Relaxed surfaces of Cs3Al11O18 (P-3m1)

Miller indices refer to the conventional cell with roughly a = 5.6 Å, c = 14.4 Å. A slab's termination, or an adsorbate's site, needn't be the most stable one. Unless it was free, the lattice is the bulk crystal's, which may come from another functional.

A (01-12) slab (33 Al, 9 Cs and 54 O atoms), relaxed in r2SCAN+rVV10 with the first 46 atoms held:
96
Lattice="5.5924 0 0 0 17.3912 0 0 0 28.4792" pbc="T T F"
O 2.796 0.028 12.008
O 0 17.385 12.043
O 2.796 2.607 12.1
O 0 14.415 12.078
Al 1.393 1.16 12.224
Al 4.2 1.16 12.224
O 0 2.573 12.244
O 2.796 5.519 12.212
Al 1.404 6.932 12.233
Al 4.189 6.932 12.233
O 0 5.486 12.357
O 0 8.065 12.449
O 2.796 8.098 12.414
O 2.796 11.069 12.378
Al 2.796 4.012 13.223
Al 2.796 9.646 13.332
Cs 0 11.959 13.726
O 1.389 1.334 14.041
O 4.203 1.334 14.041
Al 0 2.504 14.227
O 1.311 4.04 14.237
O 4.282 4.04 14.237
Al 0 5.395 14.24
O 1.311 6.75 14.242
O 4.282 6.75 14.242
Cs 2.796 14.091 14.24
Al 0 8.286 14.252
O 1.389 9.456 14.438
O 4.203 9.456 14.438
Cs 0 16.223 14.754
Al 2.796 1.144 15.147
Al 2.796 6.778 15.256
O 0 2.725 16.03
O 2.796 2.692 16.065
O 0 5.304 16.123
O 2.796 17.112 16.101
Al 1.404 3.858 16.246
Al 4.189 3.858 16.246
O 0 8.217 16.235
O 2.796 5.271 16.267
Al 1.393 9.63 16.255
Al 4.2 9.63 16.255
O 2.796 8.183 16.379
O 0 10.796 16.437
O 0 13.766 16.401
O 2.796 10.762 16.472
Cs 2.796 8.257 7.482
O 0 2.816 8.25
O 2.796 2.936 8.344
O 0 5.296 8.26
Al 1.389 4.118 8.417
Al 4.204 4.118 8.417
O 2.796 5.35 8.406
O 0 8.311 8.36
Al 0 6.882 9.256
Al 0 1.463 9.368
O 1.378 16.011 9.953
O 4.215 16.011 9.953
O 1.499 1.346 10.207
O 4.093 1.346 10.207
Al 2.796 2.647 10.196
Al 2.796 5.623 10.242
O 1.474 4.062 10.282
O 4.119 4.062 10.282
Al 2.796 16.881 10.33
O 1.388 6.734 10.396
O 4.204 6.734 10.396
Cs 0 10.216 10.503
Cs 2.796 13.404 10.545
Al 0 15.807 11.045
Al 0 4.084 11.297
Al 0 6.706 17.182
Al 0 12.374 17.435
Cs 2.796 14.778 17.934
Cs 0 0.574 17.976
O 1.388 4.056 18.083
O 4.204 4.056 18.083
Al 2.796 11.3 18.149
Al 2.796 5.167 18.238
O 1.474 6.728 18.197
O 4.119 6.728 18.197
Al 2.796 8.143 18.283
O 1.499 9.444 18.272
O 4.093 9.444 18.272
O 1.378 12.171 18.526
O 4.215 12.171 18.526
Al 0 9.327 19.112
Al 0 3.908 19.224
O 0 2.479 20.119
O 2.796 5.44 20.073
Al 1.389 6.672 20.063
Al 4.204 6.672 20.063
O 2.796 7.854 20.135
O 0 5.494 20.219
O 0 7.974 20.229
Cs 2.796 2.533 20.997

A (01-11) slab (33 Al, 9 Cs and 54 O atoms), relaxed in r2SCAN+rVV10 with the first 34 atoms held:
96
Lattice="5.5924 0 0 -2.7962 15.2343 0 0 0 29.7822" pbc="T T F"
O 0 14.579 12.408
Cs 2.796 8.387 12.782
O 0 2.195 13.155
O 2.796 2.124 13.286
Al 1.393 3.552 13.548
Al 4.2 3.552 13.548
Al 0 0.474 13.733
Cs 0 10.308 13.841
O -1.389 12.91 13.814
O 1.389 12.91 13.814
O 0 4.629 14.031
O 2.796 4.587 14.056
Al 0 13.989 14.303
O 1.486 0.233 14.718
O 4.107 0.233 14.718
O 0 7.504 14.781
Al 2.796 12.434 14.83
Al 2.796 1.54 15.078
Al 0 5.88 15.325
O 1.486 2.846 15.438
O 4.107 2.846 15.438
O 2.796 10.81 15.375
Al 2.796 4.325 15.853
O 0 13.726 16.1
O 2.796 13.685 16.125
O 1.407 5.404 16.342
O 4.185 5.404 16.342
Cs 2.796 8.006 16.315
Al 0 2.606 16.423
Al -1.404 14.762 16.607
Al 1.404 14.762 16.607
O 2.796 0.955 16.87
O 0 0.885 17
Cs 0 9.927 17.374
Cs 0 5.678 8.432
O 2.796 0.55 8.657
O 0 0.671 8.755
Cs 2.796 8.829 9.022
Al 1.414 1.776 9.131
Al 4.179 1.776 9.131
O -1.386 11.461 9.111
O 1.386 11.461 9.111
O 2.796 2.976 9.245
O 0 2.99 9.414
Al 0 14.161 9.367
Al 2.796 12.213 9.762
O 2.796 5.858 9.98
Al 0 10.933 10.077
O -1.525 13.899 10.138
O 1.525 13.899 10.138
Al 2.796 15.171 10.493
Al 2.796 4.281 10.626
O 0 9.285 10.613
O 1.322 1.289 10.916
O 4.27 1.289 10.916
Al 0 2.78 11.282
O 0 12.151 11.484
O 2.796 12.121 11.55
O 1.402 3.851 11.691
O 4.191 3.851 11.691
Cs 0 6.565 11.831
Al 2.796 1.035 11.917
Al -1.398 13.167 12.042
Al 1.398 13.167 12.042
O 2.796 14.63 12.276
O 2.796 3.732 17.719
O 0 3.683 17.876
Al 1.402 5.115 18.15
Al 4.19 5.115 18.15
Al 2.796 2.025 18.266
O -1.384 14.489 18.414
O 1.384 14.489 18.414
O 0 6.183 18.564
O 2.796 6.152 18.612
Al 0 0.263 18.882
O 2.796 9.001 19.018
Cs 2.796 11.822 18.967
O 1.323 1.8 19.242
O 4.27 1.8 19.242
Al 0 13.959 19.469
Al 0 3.143 19.723
O 0 12.305 19.808
Al 2.796 7.511 19.874
O 1.311 4.408 20.021
O 4.281 4.408 20.021
Al 0 6.432 20.315
O 0 0.036 20.694
O 2.796 0.022 20.827
Al 2.796 3.966 20.771
O 1.412 7.155 20.892
O 4.18 7.155 20.892
Al 1.403 1.193 21.02
Al 4.189 1.193 21.02
Cs 0 9.844 21.318
O 0 2.346 21.403
O 2.796 2.399 21.53

A (10-10) slab (33 Al, 9 Cs and 54 O atoms), relaxed in r2SCAN+rVV10 with the first 50 atoms held:
96
Lattice="5.5924 0 0 0 14.444 0 0 0 32.524" pbc="T T F"
O 2.796 13.32 12.932
Al 0 0.583 13.033
Al 2.796 2.394 13.039
Al 0 4.036 13.033
O 0 5.749 13.033
Cs 0 8.706 13.033
O 0 13.212 13.033
O 1.407 3.262 13.846
O 4.185 3.262 13.846
O 1.389 11.182 13.835
O 4.203 11.182 13.835
O 2.796 1.232 14.648
Cs 2.796 5.738 14.648
O 2.796 8.695 14.648
Al 2.796 10.408 14.648
Al 0 12.05 14.641
Al 2.796 13.861 14.648
O 0 1.124 14.749
Al 1.404 2.394 15.452
Al 4.189 2.394 15.452
O 1.311 13.32 15.505
O 4.282 13.32 15.505
Al 0 0 16.262
O 0 3.214 16.262
O 2.796 3.262 16.252
Cs 0 7.222 16.262
O 0 11.23 16.262
O 2.796 11.182 16.272
O 1.311 1.124 17.019
O 4.282 1.124 17.019
Al 1.404 12.05 17.072
Al 4.189 12.05 17.072
O 0 13.32 17.775
Al 2.796 0.583 17.876
Al 0 2.394 17.883
Al 2.796 4.036 17.876
O 2.796 5.749 17.876
Cs 2.796 8.706 17.876
O 2.796 13.212 17.876
O 1.389 3.262 18.689
O 4.203 3.262 18.689
O 1.407 11.182 18.678
O 4.185 11.182 18.678
O 0 1.232 19.491
Cs 0 5.738 19.491
O 0 8.695 19.491
Al 0 10.408 19.491
Al 2.796 12.05 19.485
Al 0 13.861 19.491
O 2.796 1.124 19.592
Cs 2.796 9.421 7.852
O 1.279 12.095 8.878
O 4.313 12.095 8.878
O 0 9.319 8.971
Al 0 10.928 9.462
Al 2.796 12.337 9.817
Al 0 13.594 9.779
O 0 1.089 9.856
O 2.796 1.22 10.002
Al 1.362 2.133 10.675
Al 4.23 2.133 10.675
O 1.492 13.447 10.815
O 4.1 13.447 10.815
Cs 2.796 6.141 11.094
O 0 3.241 11.246
O 0 11.286 11.292
O 2.796 11.285 11.308
O 2.796 3.216 11.353
Al 2.796 0.045 11.481
Al 1.396 12.072 12.207
Al 4.197 12.072 12.207
O 1.492 1.165 12.272
O 4.101 1.165 12.272
Al 1.396 2.372 20.317
Al 4.197 2.372 20.317
O 1.492 13.279 20.252
O 4.101 13.279 20.252
Al 2.796 14.399 21.043
O 0 3.158 21.232
O 2.796 3.159 21.216
O 2.796 11.228 21.171
O 0 11.203 21.278
Cs 2.796 8.303 21.43
O 1.492 0.997 21.709
O 4.1 0.997 21.709
Al 1.362 12.311 21.849
Al 4.23 12.311 21.849
O 2.796 13.224 22.522
Al 0 0.85 22.745
Al 2.796 2.107 22.707
O 0 13.355 22.668
Al 0 3.516 23.062
O 1.279 2.349 23.646
O 4.313 2.349 23.646
O 0 5.125 23.552
Cs 2.796 5.023 24.672

A (11-23) slab (55 Al, 15 Cs and 90 O atoms), relaxed in r2SCAN+rVV10 with the first 59 atoms held:
160
Lattice="9.6864 0 0 4.8432 16.7032 0 0 0 29.2807" pbc="T T F"
Al 8.072 11.59 12.515
Al 6.458 6.192 12.613
O 7.26 14.613 12.644
Cs 1.614 0.749 12.686
O 8.072 0.758 12.692
O 12.103 14.604 12.659
O 5.6 9.456 12.791
O 6.357 12.058 12.787
O 11.301 12.152 12.841
O 10.443 9.368 12.942
O 4.833 6.861 13.002
O 9.686 6.902 13.026
Cs 4.843 2.032 13.431
Al 11.307 7.611 13.438
Al 12.909 13.157 13.425
O 4.843 13.866 13.837
O 4.087 11.4 13.92
O 9.697 13.907 13.861
O 3.229 8.616 14.021
O 8.173 8.71 14.076
O 8.93 11.312 14.072
O 1.614 3.306 14.171
Cs 8.072 3.316 14.177
O 2.427 6.163 14.203
O 7.27 6.154 14.219
Al 8.072 14.576 14.249
Al 6.458 9.178 14.348
Al 4.033 6.912 14.642
Al 9.686 9.682 14.64
Al 5.654 12.452 14.639
Al 10.497 12.457 14.629
Al 8.876 6.906 14.652
Al 3.229 10.186 14.933
Al 1.614 4.787 15.031
O 7.26 13.2 15.077
O 12.103 13.209 15.062
Cs 11.301 16.048 15.104
O 8.072 16.057 15.11
O 10.443 8.051 15.209
O 11.2 10.654 15.205
O 6.458 10.747 15.259
O 4.843 5.498 15.444
O 9.676 5.457 15.42
O 5.6 7.964 15.36
Cs 9.686 0.628 15.849
Al 8.066 11.752 15.843
Al 6.464 6.207 15.856
O 8.93 9.996 16.338
O 4.854 12.502 16.279
O 9.686 12.461 16.255
O 8.072 7.212 16.439
O 3.33 7.305 16.494
O 4.087 9.908 16.49
Cs 3.229 1.912 16.595
O 6.458 1.902 16.589
O 2.427 4.75 16.637
O 7.27 4.759 16.621
Al 12.915 13.172 16.667
Al 11.301 7.773 16.766
Cs 2.138 4.153 7.734
O 9.953 9.881 8.057
Al 11.373 10.25 8.89
Cs 7.891 6.358 9.034
O 4.403 13.86 8.999
O 12.869 11.24 9.142
O 4.72 0.289 9.236
O 2.574 8.797 9.315
O 7.271 9.044 9.318
O 8.268 11.586 9.272
O 9.133 14.219 9.4
Al 3.077 0.625 9.495
O 11.086 5.984 9.535
Al 8.861 9.76 9.466
O 2.431 2.157 9.698
Al 6.681 11.88 9.802
Al 9.685 12.58 9.915
Al 5.501 14.872 9.855
Al 10.364 15.554 9.914
O 6.981 15.887 9.877
Al 3.962 9.753 9.973
Al 12.985 12.905 9.972
Cs 6.899 2.179 10.114
Al 11.27 7.542 10.204
O 12.006 16.076 10.227
O 11.298 13.352 10.311
O 5.517 10.768 10.443
O 10.485 10.888 10.374
O 9.685 8.35 10.492
O 6.554 13.484 10.488
O 4.864 8.341 10.602
Al 6.535 8.985 10.935
Al 8.103 14.529 10.973
Cs 3.66 4.792 11.259
O 4.814 15.282 11.414
Cs 9.897 4.276 11.485
O 8.011 10.051 11.631
O 4.11 12.685 11.635
O 8.955 12.818 11.569
O 9.625 15.359 11.558
O 7.299 7.537 11.731
O 3.304 10.103 11.683
O 6.512 4.705 11.755
O 2.439 7.547 11.79
Al 12.839 15.99 11.787
Al 11.274 10.613 11.97
Al 8.886 8.361 12.173
Al 4.053 8.309 12.261
Al 4.837 11.086 12.267
Al 5.652 13.855 12.276
Al 10.508 13.892 12.251
Al 4.033 5.509 17.024
Al 4.838 8.29 17.034
Al 5.618 11.077 17.038
Al 8.859 5.471 17.057
Al 10.483 11.036 17.139
Al 8.096 8.759 17.323
O 12.916 14.738 17.366
Al 6.522 3.368 17.504
O 7.239 11.797 17.48
O 12.072 11.835 17.542
O 5.572 6.668 17.63
O 6.376 9.244 17.601
O 9.734 3.995 17.742
O 10.406 6.541 17.694
O 11.351 9.31 17.67
O 4.86 4.078 17.862
Cs 9.094 15.121 17.895
Al 1.575 4.818 18.323
Al 3.123 10.457 18.427
O 4.821 11.008 18.696
O 1.936 0.587 18.807
O 3.12 5.867 18.784
O 9.652 10.971 18.772
O 8.889 8.451 18.912
O 4.176 8.571 18.861
O 8.072 5.991 18.952
Cs 7.645 0.414 19.134
O 7.326 3.314 19.062
Al 8.076 11.799 19.064
Cs 5.639 14.389 19.135
Al 6.376 6.433 19.307
Al 5.716 9.583 19.317
O 2.655 3.447 19.356
Al 8.96 3.84 19.404
Al 4.15 4.456 19.425
Al 9.69 6.78 19.361
Al 3.019 7.46 19.507
Al 1.576 2.03 19.564
Al 10.509 9.572 19.75
O 8.261 13.285 19.828
O 10.235 5.161 19.88
O 11.108 7.764 19.999
O 12.066 10.325 20.007
O 7.098 10.529 19.962
O 6.515 8.087 20.139
O 9.732 2.444 20.152
O 5.242 5.495 20.265
Al 7.999 9.099 20.397
O 9.431 9.509 21.2
Cs 10.489 12.474 21.432
